Relaxed structures from a DFT study of interstitial Li at the intrinsic stacking fault on (111) in GaSb (F-43m)

They can include metastable forms and reference structures, such as a clean host or a free molecule. Learned potentials proposed many of the starting structures, and made any amorphous part.

A guest at one site (Ga96LiSb96, charge +1), relaxed in r2SCAN:
193
Lattice="13.009 -7.5107 0 0 15.0215 0 0 0 28.3559" pbc="T T T"
Sb 6.504 -3.755 2.627
Sb 10.841 -3.756 2.627
Sb -0.001 0 2.623
Sb 4.336 -0.001 2.624
Sb 8.672 0 2.623
Sb 2.166 3.756 2.624
Sb 6.505 3.756 2.624
Sb 10.84 3.755 2.627
Sb 0 7.511 2.627
Sb 4.336 7.511 2.623
Sb 8.671 7.511 2.627
Sb 2.167 11.267 2.627
Ga 8.673 -5.007 3.506
Ga 2.167 -1.25 3.505
Ga 6.505 -1.25 3.505
Ga 10.84 -1.251 3.503
Ga 0.001 2.502 3.505
Ga 4.336 2.504 3.496
Ga 8.671 2.502 3.505
Ga 2.17 6.259 3.505
Ga 6.503 6.259 3.505
Ga 10.841 6.259 3.503
Ga 0 10.014 3.506
Ga 4.336 10.014 3.503
Sb 8.672 -5.007 6.164
Sb 13.007 -5.01 6.165
Sb 6.507 -1.252 6.165
Sb 10.837 -1.25 6.16
Sb 4.336 2.503 6.155
Sb 8.673 2.501 6.165
Sb 2.169 6.261 6.165
Sb 6.502 6.261 6.165
Sb 10.843 6.26 6.16
Sb -0.001 10.014 6.164
Sb 4.336 10.011 6.16
Sb 2.164 13.77 6.165
Ga 4.336 -2.504 7.028
Ga 8.674 -2.505 7.046
Ga 2.173 1.255 7.037
Ga 6.499 1.255 7.037
Ga 10.843 1.251 7.046
Ga -0.001 5.008 7.028
Ga 4.336 5.002 7.037
Ga 8.673 5.008 7.028
Ga 13.007 5.006 7.046
Ga 2.168 8.765 7.046
Ga 6.505 8.765 7.046
Ga 10.839 8.762 7.046
Sb 10.844 -6.257 9.702
Sb 8.668 -2.502 9.702
Sb 12.969 -2.481 9.687
Sb 2.163 1.249 9.705
Sb 6.508 1.249 9.704
Sb 10.836 1.253 9.702
Sb 4.335 5.012 9.704
Sb 8.71 5.029 9.687
Sb 2.168 8.758 9.702
Sb 6.503 8.758 9.702
Sb 0.003 12.52 9.702
Sb 4.336 12.473 9.687
Ga 10.827 -3.76 10.601
Ga 4.336 -0.073 10.572
Ga 8.68 -0.004 10.608
Ga 13.006 0.014 10.601
Ga 2.105 3.792 10.572
Ga 6.567 3.792 10.572
Ga 10.854 3.75 10.6
Ga 4.336 7.52 10.608
Ga 8.675 7.525 10.6
Ga 13.001 7.507 10.608
Ga 2.157 11.257 10.601
Ga 6.515 11.257 10.601
Li 4.336 2.503 11.702
Sb 6.511 -3.761 13.267
Sb 10.831 -3.761 13.267
Sb 4.335 -0.028 13.282
Sb 8.676 -0.004 13.272
Sb 13.008 0.009 13.267
Sb 10.848 3.75 13.267
Sb 2.143 3.769 13.282
Sb 6.527 3.768 13.282
Sb 4.335 7.516 13.272
Sb 8.671 7.52 13.267
Sb 13.003 7.507 13.272
Sb 2.158 11.261 13.267
Ga 10.84 -6.26 14.174
Ga 8.67 -2.504 14.174
Ga 12.966 -2.481 14.18
Ga 2.154 1.244 14.176
Ga 6.514 1.244 14.176
Ga 10.838 1.251 14.174
Ga 4.334 5.02 14.176
Ga 8.711 5.03 14.18
Ga 2.166 8.761 14.174
Ga 6.502 8.761 14.174
Ga -0.001 12.518 14.174
Ga 4.334 12.47 14.18
Sb 10.841 -6.259 16.837
Sb 4.336 -2.503 16.841
Sb 8.673 -2.504 16.837
Sb 2.168 1.252 16.838
Sb 6.504 1.252 16.838
Sb 10.841 1.252 16.837
Sb 0 5.007 16.841
Sb 4.336 5.007 16.838
Sb 8.673 5.007 16.84
Sb 2.168 8.763 16.837
Sb 6.505 8.763 16.837
Sb 0 12.518 16.837
Ga 6.507 -3.756 17.726
Ga 10.84 -3.756 17.726
Ga 4.337 0.002 17.725
Ga 8.676 -0.001 17.725
Ga 2.17 3.755 17.725
Ga 6.504 3.755 17.725
Ga 10.843 3.755 17.726
Ga 0.001 7.514 17.726
Ga 4.337 7.514 17.725
Ga 8.673 7.514 17.726
Ga 13.007 7.51 17.725
Ga 2.167 11.266 17.726
Sb 6.503 -3.756 20.375
Sb 10.84 -3.755 20.375
Sb 0 0 20.374
Sb 4.336 -0.001 20.374
Sb 8.671 0 20.374
Sb 2.167 3.755 20.374
Sb 6.504 3.756 20.374
Sb 10.84 3.756 20.375
Sb -0.001 7.51 20.375
Sb 4.336 7.51 20.374
Sb 8.672 7.51 20.375
Sb 2.168 11.266 20.375
Ga 8.672 -5.007 21.256
Ga 2.168 -1.252 21.257
Ga 6.505 -1.252 21.257
Ga 10.84 -1.251 21.257
Ga -0.001 2.504 21.257
Ga 4.336 2.504 21.255
Ga 8.673 2.504 21.257
Ga 2.168 6.26 21.257
Ga 6.504 6.26 21.257
Ga 10.841 6.259 21.257
Ga 0 10.014 21.256
Ga 4.336 10.014 21.257
Sb 8.672 -5.007 23.909
Sb 2.168 -1.252 23.91
Sb 6.504 -1.252 23.91
Sb 10.84 -1.252 23.91
Sb -0.001 2.504 23.91
Sb 4.336 2.503 23.908
Sb 8.672 2.504 23.91
Sb 2.167 6.259 23.91
Sb 6.504 6.259 23.91
Sb 10.841 6.259 23.91
Sb -0.001 10.014 23.909
Sb 4.336 10.014 23.91
Ga 10.84 -6.259 24.791
Ga 4.336 -2.504 24.791
Ga 8.672 -2.504 24.791
Ga 2.168 1.252 24.79
Ga 6.504 1.252 24.79
Ga 10.841 1.252 24.791
Ga -0.001 5.007 24.791
Ga 4.336 5.007 24.79
Ga 8.673 5.007 24.791
Ga 2.168 8.763 24.791
Ga 6.505 8.763 24.791
Ga 0 12.518 24.791
Sb 10.84 -6.259 27.445
Sb 4.336 -2.504 27.445
Sb 8.672 -2.504 27.446
Sb 2.168 1.252 27.444
Sb 6.504 1.252 27.444
Sb 10.841 1.252 27.446
Sb -0.001 5.007 27.445
Sb 4.336 5.007 27.444
Sb 8.673 5.007 27.445
Sb 2.167 8.763 27.446
Sb 6.504 8.763 27.446
Sb -0.001 12.517 27.446
Ga 6.505 -3.755 28.326
Ga 10.841 -3.756 28.326
Ga 0 0 28.323
Ga 4.336 0 28.324
Ga 8.672 0 28.323
Ga 2.168 3.756 28.324
Ga 6.505 3.756 28.324
Ga 10.84 3.755 28.326
Ga 0 7.511 28.326
Ga 4.336 7.511 28.323
Ga 8.672 7.511 28.326
Ga 2.168 11.267 28.326

A guest at one site (Ga96LiSb96, charge +1), relaxed in r2SCAN:
193
Lattice="13.009 -7.5107 0 0 15.0215 0 0 0 28.3559" pbc="T T T"
Sb 13.008 -7.511 2.63
Sb 6.503 -3.755 2.628
Sb 10.841 -3.756 2.628
Sb 4.336 -0.001 2.628
Sb 8.673 -0.001 2.63
Sb 2.167 3.755 2.628
Sb 6.504 3.755 2.628
Sb 10.84 3.755 2.628
Sb -0.001 7.51 2.628
Sb 4.336 7.511 2.63
Sb 8.672 7.51 2.628
Sb 2.168 11.266 2.628
Ga 8.672 -5.007 3.506
Ga 2.168 -1.252 3.509
Ga 6.504 -1.252 3.509
Ga 10.842 -1.252 3.51
Ga 0 2.504 3.509
Ga 4.336 2.504 3.507
Ga 8.672 2.504 3.509
Ga 2.168 6.259 3.509
Ga 6.504 6.259 3.509
Ga 10.839 6.258 3.51
Ga 0 10.014 3.506
Ga 4.336 10.016 3.51
Sb 8.672 -5.007 6.162
Sb 13.007 -5.007 6.165
Sb 6.504 -1.253 6.165
Sb 10.842 -1.253 6.167
Sb 4.336 2.503 6.164
Sb 8.673 2.503 6.165
Sb 2.167 6.259 6.165
Sb 6.504 6.259 6.165
Sb 10.838 6.258 6.167
Sb -0.001 10.014 6.162
Sb 4.336 10.016 6.167
Sb 2.167 13.769 6.165
Ga 10.839 -6.259 7.043
Ga 4.336 -2.501 7.048
Ga 8.674 -2.505 7.043
Ga 2.168 1.252 7.041
Ga 6.505 1.252 7.041
Ga 10.842 1.252 7.043
Ga 0.002 5.006 7.048
Ga 4.336 5.008 7.041
Ga 8.67 5.006 7.048
Ga 2.167 8.764 7.042
Ga 6.505 8.764 7.043
Ga -0.001 12.517 7.043
Sb 4.335 -2.503 9.706
Sb 8.673 -2.508 9.698
Sb 2.166 1.251 9.699
Sb 6.504 1.251 9.699
Sb 10.844 1.252 9.698
Sb 0 5.006 9.706
Sb 4.335 5.008 9.699
Sb 8.671 5.006 9.706
Sb 13.007 5.003 9.698
Sb 2.164 8.765 9.698
Sb 6.506 8.765 9.698
Sb 10.836 8.763 9.698
Ga 6.505 -3.754 10.588
Ga 10.841 -3.757 10.588
Ga 4.336 0.005 10.58
Ga 8.676 -0.002 10.569
Ga 2.172 3.753 10.58
Ga 6.5 3.753 10.58
Ga 10.84 3.754 10.588
Ga 0.001 7.511 10.588
Ga 4.336 7.515 10.569
Ga 8.671 7.511 10.588
Ga 13.005 7.509 10.569
Ga 2.167 11.267 10.588
Sb 8.711 -0.023 13.245
Sb 12.968 7.488 13.245
Sb 4.335 7.556 13.245
Sb 6.503 -3.752 13.26
Sb 10.843 -3.758 13.26
Sb 4.335 -0.006 13.264
Sb 2.162 3.757 13.264
Sb 6.508 3.757 13.264
Sb 10.836 3.753 13.26
Sb 0.002 7.508 13.26
Sb 8.668 7.508 13.26
Sb 2.167 11.27 13.26
Ga 2.101 1.213 14.136
Ga 6.568 1.213 14.136
Ga 4.334 5.081 14.136
Ga 8.673 -2.519 14.163
Ga 12.999 -2.5 14.171
Ga 10.853 1.256 14.163
Ga 8.679 5.011 14.171
Ga 13.005 4.991 14.163
Ga 2.155 8.771 14.163
Ga 6.514 8.771 14.163
Ga 10.825 8.767 14.163
Ga 4.334 12.508 14.171
Li 4.334 2.502 15.235
Sb 10.832 -6.254 16.828
Sb 8.673 -2.513 16.828
Sb 13.004 -2.5 16.834
Sb 2.145 1.239 16.844
Sb 6.527 1.239 16.844
Sb 10.849 1.257 16.828
Sb 4.336 5.034 16.844
Sb 8.678 5.01 16.834
Sb 2.16 8.768 16.828
Sb 6.513 8.768 16.828
Sb 0 12.508 16.828
Sb 4.336 12.512 16.834
Ga 6.505 -3.754 17.731
Ga 10.842 -3.755 17.731
Ga 4.337 -0.013 17.733
Ga 8.714 -0.023 17.735
Ga 2.157 3.762 17.733
Ga 6.516 3.762 17.733
Ga 10.841 3.755 17.731
Ga 0.001 7.511 17.731
Ga 8.672 7.511 17.731
Ga 12.969 7.488 17.736
Ga 4.337 7.558 17.736
Ga 2.169 11.268 17.731
Sb 10.838 -3.755 20.378
Sb 0.001 0.001 20.381
Sb 4.336 0.002 20.38
Sb 8.67 0.001 20.381
Sb 13.007 0.001 20.378
Sb 2.169 3.754 20.38
Sb 6.502 3.754 20.38
Sb 10.842 3.755 20.378
Sb 4.336 7.509 20.381
Sb 8.673 7.512 20.378
Sb 2.167 11.264 20.378
Sb 6.504 11.264 20.378
Ga 8.672 -5.007 21.265
Ga 13.006 -5.005 21.261
Ga 6.503 -1.255 21.261
Ga 10.841 -1.252 21.262
Ga 4.336 2.504 21.266
Ga 8.675 2.506 21.261
Ga 2.164 6.26 21.261
Ga 6.508 6.26 21.261
Ga 10.839 6.258 21.262
Ga 0 10.014 21.265
Ga 4.336 10.015 21.262
Ga 2.169 13.766 21.261
Sb 8.672 -5.007 23.915
Sb 2.168 -1.252 23.913
Sb 6.503 -1.252 23.913
Sb 10.839 -1.252 23.914
Sb 0 2.503 23.913
Sb 4.336 2.503 23.917
Sb 8.671 2.503 23.913
Sb 2.168 6.258 23.913
Sb 6.504 6.258 23.913
Sb 10.841 6.259 23.914
Sb -0.001 10.014 23.915
Sb 4.336 10.013 23.914
Ga 10.841 -6.259 24.796
Ga 4.336 -2.504 24.795
Ga 8.672 -2.503 24.796
Ga 2.167 1.251 24.797
Ga 6.505 1.251 24.797
Ga 10.84 1.252 24.796
Ga -0.001 5.007 24.795
Ga 4.336 5.008 24.797
Ga 8.673 5.007 24.795
Ga 2.168 8.762 24.796
Ga 6.504 8.762 24.796
Ga 0 12.518 24.796
Sb 10.84 -6.259 27.449
Sb 4.336 -2.504 27.448
Sb 8.672 -2.504 27.449
Sb 2.167 1.251 27.45
Sb 6.504 1.251 27.45
Sb 10.84 1.252 27.449
Sb -0.001 5.007 27.448
Sb 4.336 5.007 27.45
Sb 8.672 5.007 27.448
Sb 2.168 8.762 27.449
Sb 6.504 8.762 27.449
Sb -0.001 12.518 27.449
Ga 6.504 -3.755 28.329
Ga 10.841 -3.755 28.329
Ga -0.001 0 28.331
Ga 4.336 0 28.33
Ga 8.673 0 28.331
Ga 2.168 3.755 28.33
Ga 6.504 3.755 28.33
Ga 10.84 3.756 28.329
Ga 0 7.51 28.329
Ga 4.336 7.511 28.331
Ga 8.672 7.51 28.329
Ga 2.168 11.266 28.329

A guest at one site (Ga96LiSb96, charge +1), relaxed in r2SCAN:
193
Lattice="13.009 -7.5107 0 0 15.0215 0 0 0 28.3559" pbc="T T T"
Sb 10.834 -3.759 2.642
Sb 4.33 -0.004 2.643
Sb 8.667 -0.004 2.644
Sb 13.002 -0.004 2.642
Sb 2.162 3.751 2.643
Sb 6.498 3.751 2.643
Sb 10.835 3.751 2.642
Sb 4.33 7.508 2.644
Sb 8.666 7.507 2.642
Sb 13.002 7.506 2.644
Sb 2.162 11.262 2.642
Sb 6.498 11.262 2.642
Ga 13.003 -5.011 3.523
Ga 6.499 -1.256 3.523
Ga 10.836 -1.256 3.524
Ga 4.33 2.5 3.524
Ga 8.667 2.5 3.523
Ga 13.003 2.5 3.524
Ga 2.162 6.256 3.523
Ga 6.499 6.256 3.523
Ga 10.834 6.255 3.524
Ga 4.33 10.012 3.524
Ga 8.667 10.011 3.524
Ga 2.162 13.766 3.523
Sb 13.002 -5.011 6.178
Sb 6.498 -1.256 6.178
Sb 10.835 -1.256 6.178
Sb 4.33 2.5 6.178
Sb 8.666 2.5 6.178
Sb 13.003 2.5 6.179
Sb 2.161 6.255 6.178
Sb 6.498 6.255 6.178
Sb 10.834 6.255 6.178
Sb 4.33 10.011 6.178
Sb 8.666 10.01 6.179
Sb 2.162 13.766 6.178
Ga 8.667 -2.507 7.058
Ga 13.003 -2.507 7.058
Ga 2.162 1.248 7.057
Ga 6.499 1.248 7.057
Ga 10.835 1.248 7.058
Ga 4.33 5.004 7.057
Ga 8.667 5.003 7.058
Ga 13.003 5.004 7.058
Ga 2.163 8.759 7.058
Ga 6.498 8.759 7.058
Ga 10.835 8.759 7.058
Ga 4.33 12.514 7.058
Sb 8.666 -2.507 9.712
Sb 13.001 -2.507 9.713
Sb 2.161 1.247 9.712
Sb 6.498 1.247 9.712
Sb 10.833 1.247 9.712
Sb 4.329 5.004 9.712
Sb 8.667 5.004 9.713
Sb 13.003 5.004 9.712
Sb 2.162 8.758 9.712
Sb 6.497 8.758 9.712
Sb 10.835 8.758 9.712
Sb 4.33 12.512 9.713
Ga 10.833 -3.76 10.594
Ga 4.33 -0.004 10.592
Ga 8.666 -0.003 10.599
Ga 13.002 -0.002 10.594
Ga 2.162 3.752 10.592
Ga 6.498 3.752 10.592
Ga 10.836 3.751 10.594
Ga 4.33 7.506 10.599
Ga 8.667 7.508 10.594
Ga 13.004 7.507 10.599
Ga 2.161 11.261 10.594
Ga 6.499 11.261 10.594
Sb 10.83 -3.76 13.267
Sb 4.33 -0.006 13.267
Sb 8.666 -0.004 13.273
Sb 13.001 0 13.267
Sb 2.16 3.752 13.267
Sb 6.499 3.752 13.267
Sb 10.838 3.75 13.267
Sb 4.33 7.507 13.273
Sb 8.667 7.511 13.267
Sb 13.002 7.507 13.273
Sb 2.159 11.259 13.267
Sb 6.501 11.259 13.267
Ga 12.998 -2.505 14.142
Ga 2.164 1.249 14.149
Ga 6.494 1.249 14.149
Ga 4.329 4.999 14.149
Ga 8.669 5.005 14.142
Ga 4.329 12.509 14.142
Ga 8.664 -2.508 14.161
Ga 10.833 1.249 14.161
Ga 13.003 5.002 14.161
Ga 2.16 8.757 14.161
Ga 6.498 8.757 14.161
Ga 10.834 8.759 14.161
Sb 8.664 -2.506 16.831
Sb 12.958 -2.481 16.816
Sb 2.154 1.243 16.83
Sb 6.508 1.243 16.829
Sb 10.833 1.251 16.831
Sb 4.33 5.014 16.829
Sb 8.711 5.029 16.816
Sb 13.006 5.004 16.831
Sb 2.161 8.756 16.831
Sb 6.5 8.756 16.831
Sb 10.837 8.761 16.831
Sb 4.33 12.462 16.816
Ga 10.82 -3.766 17.736
Ga 4.331 -0.088 17.7
Ga 8.68 -0.01 17.739
Ga 13.002 0.013 17.736
Ga 10.85 3.745 17.736
Ga 2.09 3.794 17.7
Ga 6.571 3.794 17.699
Ga 4.331 7.522 17.739
Ga 8.669 7.524 17.736
Ga 12.992 7.501 17.739
Ga 2.149 11.253 17.736
Ga 6.513 11.253 17.736
Li 4.331 2.5 18.611
Sb 10.834 -3.759 20.384
Sb 4.33 -0.015 20.389
Sb 8.675 -0.009 20.385
Sb 13.002 -0.003 20.384
Sb 2.152 3.757 20.389
Sb 6.508 3.757 20.389
Sb 10.835 3.752 20.384
Sb 4.33 7.517 20.385
Sb 8.667 7.508 20.384
Sb 12.994 7.502 20.385
Sb 2.161 11.261 20.384
Sb 6.499 11.261 20.384
Ga 12.991 -5.024 21.274
Ga 6.516 -1.26 21.274
Ga 10.842 -1.26 21.277
Ga 8.679 2.487 21.274
Ga 13.003 2.5 21.276
Ga 2.167 6.272 21.274
Ga 6.493 6.272 21.274
Ga 10.828 6.251 21.277
Ga 4.33 10.019 21.277
Ga 8.667 10.011 21.276
Ga 2.145 13.762 21.274
Ga 4.33 2.5 21.357
Sb 13 -5.008 23.925
Sb 6.497 -1.259 23.925
Sb 10.834 -1.256 23.927
Sb 8.669 2.502 23.925
Sb 13.002 2.5 23.926
Sb 2.158 6.256 23.925
Sb 6.501 6.256 23.925
Sb 10.835 6.255 23.927
Sb 4.33 10.01 23.927
Sb 8.666 10.01 23.926
Sb 2.163 13.762 23.925
Sb 4.33 2.5 23.979
Ga 8.668 -2.509 24.811
Ga 13.001 -2.506 24.813
Ga 2.145 1.238 24.818
Ga 6.516 1.238 24.818
Ga 10.837 1.248 24.811
Ga 4.33 5.023 24.818
Ga 8.669 5.005 24.813
Ga 13.002 5.002 24.811
Ga 2.162 8.761 24.811
Ga 6.499 8.761 24.811
Ga 10.833 8.758 24.811
Ga 4.33 12.512 24.813
Sb 8.666 -2.507 27.462
Sb 13.002 -2.507 27.464
Sb 2.16 1.247 27.468
Sb 6.5 1.247 27.468
Sb 10.834 1.248 27.462
Sb 4.33 5.005 27.468
Sb 8.667 5.004 27.464
Sb 13.003 5.003 27.462
Sb 2.162 8.758 27.462
Sb 6.498 8.758 27.462
Sb 10.835 8.759 27.462
Sb 4.33 12.513 27.464
Ga 10.834 -3.759 28.345
Ga 4.33 -0.005 28.346
Ga 8.669 -0.005 28.348
Ga 13.003 -0.003 28.345
Ga 2.161 3.752 28.346
Ga 6.5 3.752 28.346
Ga 10.836 3.751 28.345
Ga 4.33 7.51 28.348
Ga 8.667 7.508 28.345
Ga 13 7.506 28.348
Ga 2.162 11.262 28.345
Ga 6.499 11.262 28.345

A guest at one site (Ga96LiSb96, charge +1), relaxed in r2SCAN:
193
Lattice="13.009 -7.5107 0 0 15.0215 0 0 0 28.3559" pbc="T T T"
Sb 6.509 -3.758 2.634
Sb 10.843 -3.761 2.633
Sb 4.344 -0.003 2.633
Sb 8.674 -0.001 2.63
Sb 6.511 3.75 2.633
Sb 2.173 3.752 2.624
Sb 10.845 3.752 2.634
Sb 0.006 7.511 2.633
Sb 4.34 7.511 2.633
Sb 8.68 7.509 2.63
Sb 2.173 11.26 2.63
Sb 0.001 15.018 2.633
Ga 2.173 -1.255 3.498
Ga 6.512 -1.256 3.517
Ga 10.846 -1.254 3.498
Ga 0.009 2.503 3.503
Ga 4.337 2.503 3.503
Ga 8.68 2.5 3.517
Ga 2.173 6.251 3.503
Ga 6.51 6.256 3.498
Ga 10.844 6.254 3.517
Ga 0.005 10.014 3.517
Ga 4.342 10.014 3.517
Ga 8.675 10.011 3.517
Sb 8.68 -5.008 6.174
Sb 13.006 -5.016 6.171
Sb 6.508 -1.254 6.174
Sb 10.803 -1.23 6.159
Sb 4.35 2.495 6.171
Sb 8.676 2.501 6.174
Sb 2.174 6.265 6.171
Sb 6.557 6.28 6.158
Sb 10.851 6.257 6.174
Sb 0.005 10.008 6.174
Sb 4.343 10.007 6.174
Sb 2.176 13.713 6.158
Ga 12.945 -2.466 7.038
Ga 2.174 1.165 7.037
Ga 4.415 5.046 7.036
Ga 8.665 -2.514 7.074
Ga 6.521 1.242 7.077
Ga 10.845 1.264 7.074
Ga 8.696 4.996 7.074
Ga 13.003 4.995 7.074
Ga 2.174 8.772 7.077
Ga 6.512 8.774 7.074
Ga 10.835 8.753 7.077
Ga 4.357 12.504 7.074
Li 2.175 3.752 7.962
Sb 8.676 -2.507 9.724
Sb 13.004 -2.502 9.729
Sb 2.173 1.237 9.728
Sb 6.517 1.243 9.724
Sb 10.845 1.249 9.723
Sb 4.35 5.009 9.728
Sb 8.679 5.004 9.724
Sb 2.173 8.768 9.724
Sb 6.51 8.759 9.724
Sb 10.837 8.754 9.724
Sb 0.005 12.513 9.724
Sb 4.342 12.513 9.724
Ga 6.51 -3.759 10.62
Ga 10.834 -3.771 10.618
Ga 4.358 -0.008 10.618
Ga 8.684 -0.007 10.621
Ga 6.522 3.74 10.618
Ga 10.846 3.752 10.62
Ga 0.01 7.524 10.618
Ga 4.337 7.524 10.618
Ga 8.672 7.504 10.621
Ga 12.998 7.503 10.618
Ga 2.174 11.27 10.621
Ga 2.173 3.752 10.704
Sb 10.842 -3.761 13.283
Sb 4.344 -0.006 13.283
Sb 8.677 -0.004 13.285
Sb 2.173 3.751 13.339
Sb 6.512 3.75 13.283
Sb 10.845 3.751 13.284
Sb 0.004 7.51 13.283
Sb 4.341 7.51 13.283
Sb 8.677 7.507 13.285
Sb 2.172 11.263 13.285
Sb 6.509 11.262 13.284
Sb 0.001 15.016 13.283
Ga 8.674 -2.507 14.178
Ga 12.995 -2.498 14.184
Ga 2.172 1.227 14.184
Ga 6.509 1.247 14.179
Ga 10.842 1.249 14.178
Ga 4.358 5.013 14.184
Ga 8.679 5.004 14.178
Ga 2.171 8.759 14.179
Ga 6.51 8.76 14.178
Ga 10.843 8.758 14.179
Ga 0.003 12.511 14.178
Ga 4.34 12.511 14.178
Sb 10.847 -6.262 16.844
Sb 4.342 -2.507 16.843
Sb 8.678 -2.507 16.843
Sb 2.174 1.246 16.848
Sb 6.51 1.249 16.844
Sb 10.847 1.249 16.843
Sb 0.004 5.005 16.847
Sb 4.345 5.006 16.848
Sb 8.679 5.004 16.843
Sb 2.174 8.759 16.844
Sb 6.51 8.76 16.843
Sb 0.006 12.515 16.843
Ga 6.511 -3.758 17.729
Ga 10.845 -3.759 17.731
Ga 4.345 -0.005 17.732
Ga 8.679 -0.003 17.729
Ga 2.175 3.752 17.728
Ga 6.513 3.752 17.732
Ga 10.847 3.753 17.729
Ga 0.006 7.51 17.731
Ga 4.343 7.511 17.732
Ga 8.679 7.508 17.729
Ga 2.175 11.264 17.729
Ga 0.004 15.017 17.732
Sb 6.509 -3.759 20.38
Sb 10.845 -3.759 20.382
Sb 0.004 -0.004 20.382
Sb 4.342 -0.004 20.382
Sb 8.677 -0.003 20.38
Sb 2.173 3.752 20.379
Sb 6.51 3.752 20.382
Sb 10.846 3.752 20.38
Sb 0.004 7.508 20.382
Sb 4.341 7.508 20.382
Sb 8.678 7.508 20.38
Sb 2.173 11.263 20.38
Ga 8.677 -5.011 21.261
Ga 2.173 -1.256 21.261
Ga 6.51 -1.255 21.261
Ga 10.845 -1.254 21.261
Ga 0.005 2.501 21.26
Ga 4.342 2.5 21.26
Ga 8.679 2.5 21.261
Ga 2.173 6.256 21.26
Ga 6.51 6.256 21.261
Ga 10.845 6.255 21.261
Ga 0.005 10.012 21.261
Ga 4.342 10.012 21.261
Sb 8.677 -5.011 23.916
Sb 2.173 -1.256 23.915
Sb 6.51 -1.255 23.916
Sb 10.845 -1.255 23.915
Sb 0.005 2.501 23.914
Sb 4.341 2.5 23.915
Sb 8.678 2.5 23.916
Sb 2.173 6.255 23.914
Sb 6.51 6.256 23.915
Sb 10.845 6.255 23.916
Sb 0.004 10.012 23.916
Sb 4.341 10.012 23.916
Ga 10.846 -6.262 24.793
Ga 4.342 -2.506 24.796
Ga 8.678 -2.507 24.796
Ga 2.173 1.248 24.794
Ga 6.51 1.249 24.794
Ga 10.847 1.249 24.796
Ga 0.005 5.005 24.794
Ga 4.342 5.004 24.794
Ga 8.677 5.004 24.796
Ga 2.173 8.76 24.793
Ga 6.509 8.76 24.796
Ga 0.005 12.516 24.796
Sb 10.846 -6.262 27.449
Sb 2.173 1.247 27.45
Sb 6.509 1.249 27.45
Sb 0.003 5.005 27.45
Sb 4.342 5.005 27.45
Sb 2.173 8.759 27.449
Sb 4.341 -2.506 27.453
Sb 8.677 -2.507 27.453
Sb 10.846 1.249 27.453
Sb 8.677 5.004 27.453
Sb 6.509 8.76 27.453
Sb 0.004 12.515 27.453
Ga 6.51 -3.758 28.332
Ga 10.847 -3.76 28.33
Ga 0.004 -0.002 28.33
Ga 4.342 -0.002 28.33
Ga 8.678 -0.003 28.329
Ga 2.173 3.753 28.321
Ga 6.509 3.751 28.33
Ga 10.846 3.753 28.332
Ga 0.007 7.508 28.33
Ga 4.34 7.508 28.33
Ga 8.678 7.508 28.329
Ga 2.173 11.263 28.329
